Relaxed structures from a DFT study of C on N's site next to a vacancy of N in BN (F-43m)

They can include metastable forms, forms that only their symmetry keeps from distorting, and reference structures, such as a clean host or a free molecule. Many lattices were held, and may come from another functional. Learned potentials proposed many of the starting structures, and made any amorphous part.

A supercell with the defect (108 B, 1 C and 106 N atoms, charge +2), relaxed in r2SCAN:
215
Lattice="0 10.8294 0 -10.8294 0 0 0 0 10.8294" pbc="T T T"
B -0.001 0.023 0
B -9.041 1.841 0.034
B -5.417 1.804 -0.001
B -1.812 1.811 0.002
B -7.218 3.613 0.003
B -3.609 3.608 0.002
B -0.008 3.62 0.007
B -9.026 5.414 0.002
B -5.404 5.401 0.01
B -1.805 5.415 0.003
B -7.196 7.178 0.034
B -3.597 7.21 0.01
B -9.016 9.032 0.013
B -5.382 8.997 0.038
B -7.239 10.827 0.016
N -9.926 0.921 0.916
N -6.321 0.899 0.897
N -2.71 0.901 0.9
N -8.12 2.716 0.908
N -4.514 2.704 0.9
N -0.905 2.71 0.905
N -9.927 4.516 0.904
N -6.315 4.509 0.905
N -2.708 4.511 0.903
N -8.119 6.311 0.907
N -4.509 6.314 0.907
N -0.902 6.317 0.901
N -9.918 8.112 0.91
N -6.309 8.114 0.912
N -2.706 8.121 0.904
N -8.108 9.926 0.917
N -4.513 9.925 0.902
N -0.899 9.927 0.899
B -9.024 0.003 1.806
B -5.415 0.001 1.806
B -1.802 0 1.801
B -7.219 1.807 1.806
B -3.607 1.806 1.802
B -0.002 1.811 1.812
B -9.027 3.616 1.811
B -5.411 3.609 1.805
B -1.806 3.61 1.806
B -7.216 5.41 1.811
B -3.606 5.412 1.808
B -0.003 5.415 1.805
B -9.029 7.218 1.807
B -5.406 7.212 1.817
B -1.804 7.218 1.804
B -10.826 9.023 1.797
B -7.217 9.027 1.814
B -3.603 9.02 1.809
N -8.119 0.904 2.711
N -4.511 0.903 2.704
N -0.901 0.901 2.71
N -9.926 2.709 2.714
N -6.315 2.709 2.706
N -2.707 2.706 2.707
N -8.121 4.513 2.711
N -4.512 4.512 2.708
N -0.903 4.511 2.708
N -9.927 6.313 2.709
N -6.317 6.318 2.713
N -2.709 6.317 2.709
N -8.121 8.122 2.711
N -4.513 8.122 2.713
N -0.904 8.121 2.705
N -9.925 9.927 2.707
N -6.314 9.928 2.712
N -2.707 9.927 2.707
B -7.217 0.003 3.6
B -3.603 0.005 3.603
B -9.024 1.805 3.608
B -5.404 1.815 3.597
B -1.802 1.806 3.607
B -7.215 3.616 3.605
B -3.606 3.613 3.606
B -0.002 3.608 3.609
B -9.03 5.409 3.606
B -5.412 5.417 3.611
B -1.808 5.412 3.606
B -7.221 7.222 3.609
B -3.611 7.218 3.61
B -0.011 7.21 3.597
B -9.028 9.023 3.598
B -5.415 9.026 3.61
B -1.809 9.02 3.603
B -10.828 10.828 3.606
N -9.92 0.895 4.522
N -6.311 0.91 4.507
N -2.704 0.903 4.511
N -8.12 2.708 4.514
N -4.509 2.711 4.509
N -0.9 2.704 4.514
N -9.927 4.508 4.511
N -6.317 4.517 4.513
N -2.709 4.512 4.512
N -8.124 6.317 4.514
N -4.517 6.321 4.517
N -0.907 6.314 4.509
N -9.934 8.116 4.507
N -6.325 8.13 4.523
N -2.713 8.122 4.513
N -8.122 9.928 4.513
N -4.514 9.93 4.513
N -0.902 9.925 4.513
B -5.378 0.029 5.378
B -1.806 0.001 5.415
B -7.193 1.843 5.379
B -3.597 1.815 5.404
B 0.001 1.804 5.416
B -9.026 3.612 5.414
B -5.406 3.623 5.405
B -1.805 3.609 5.411
B -7.22 5.415 5.415
B -3.611 5.417 5.412
B -0.01 5.401 5.403
B -9.054 7.181 5.378
B -5.418 7.223 5.418
B -1.817 7.212 5.406
B -7.232 9.034 5.4
B -3.61 9.026 5.415
B -0.039 8.997 5.381
B -9.017 10.819 5.402
N -8.118 0.889 6.334
N -4.507 0.91 6.311
N -0.897 0.899 6.321
N -9.922 2.706 6.319
N -6.311 2.715 6.311
N -2.706 2.709 6.315
N -8.122 4.512 6.316
N -4.514 4.517 6.317
N -0.905 4.509 6.315
N -9.935 6.303 6.305
N -6.325 6.326 6.324
N -2.713 6.318 6.317
N -8.128 8.138 6.334
N -4.523 8.13 6.325
N -0.912 8.114 6.309
N -9.91 9.922 6.34
N -6.337 9.934 6.336
N -2.712 9.928 6.313
B -7.022 0.205 7.021
B -9.233 8.817 7.026
B -3.6 0.004 7.217
B -9.026 1.829 7.232
B -5.379 1.843 7.193
B -1.807 1.807 7.219
B -7.219 3.62 7.219
B -3.605 3.616 7.215
B -0.003 3.613 7.218
B -9.028 5.404 7.216
B -5.415 5.414 7.22
B -1.811 5.41 7.216
B -7.231 7.202 7.23
B -3.609 7.222 7.221
B -0.034 7.178 7.196
B -5.4 9.034 7.232
B -1.814 9.027 7.217
B -0.016 10.827 7.239
N -9.921 0.921 8.119
N -6.335 0.889 8.118
N -2.711 0.904 8.119
N -8.122 2.715 8.121
N -4.514 2.708 8.119
N -0.908 2.716 8.12
N -9.928 4.513 8.121
N -6.316 4.512 8.121
N -2.711 4.513 8.121
N -8.12 6.31 8.12
N -4.514 6.317 8.124
N -0.908 6.311 8.119
N -9.923 8.104 8.098
N -6.335 8.138 8.128
N -2.711 8.122 8.121
N -4.513 9.928 8.122
N -0.917 9.926 8.107
B -1.807 0.003 9.024
B -7.232 1.829 9.025
B -3.609 1.805 9.024
B -0.035 1.841 9.041
B -9.029 3.62 9.029
B -5.414 3.612 9.026
B -1.811 3.616 9.027
B -7.216 5.404 9.027
B -3.606 5.409 9.03
B -0.002 5.414 9.025
B -9.016 7.2 9.016
B -1.807 7.218 9.029
B -3.598 9.023 9.028
B -0.013 9.032 9.016
B -5.402 10.819 9.016
B -5.378 7.181 9.054
B -9.214 0.201 9.213
B -7.026 8.817 9.233
N -8.119 0.921 9.921
N -4.522 0.895 9.92
N -0.916 0.921 9.926
N -9.933 2.72 9.933
N -6.319 2.706 9.921
N -2.714 2.709 9.926
N -8.121 4.513 9.928
N -4.512 4.508 9.927
N -0.905 4.516 9.927
N -9.921 6.322 9.921
N -6.306 6.303 9.934
N -2.709 6.313 9.927
N -8.098 8.104 9.923
N -4.507 8.116 9.933
N -0.91 8.112 9.918
C -9.884 9.897 9.884
N -6.34 9.922 9.91
N -2.707 9.927 9.925
B 0.001 7.226 10.828
B -1.797 9.023 10.826
B -3.606 10.828 10.827
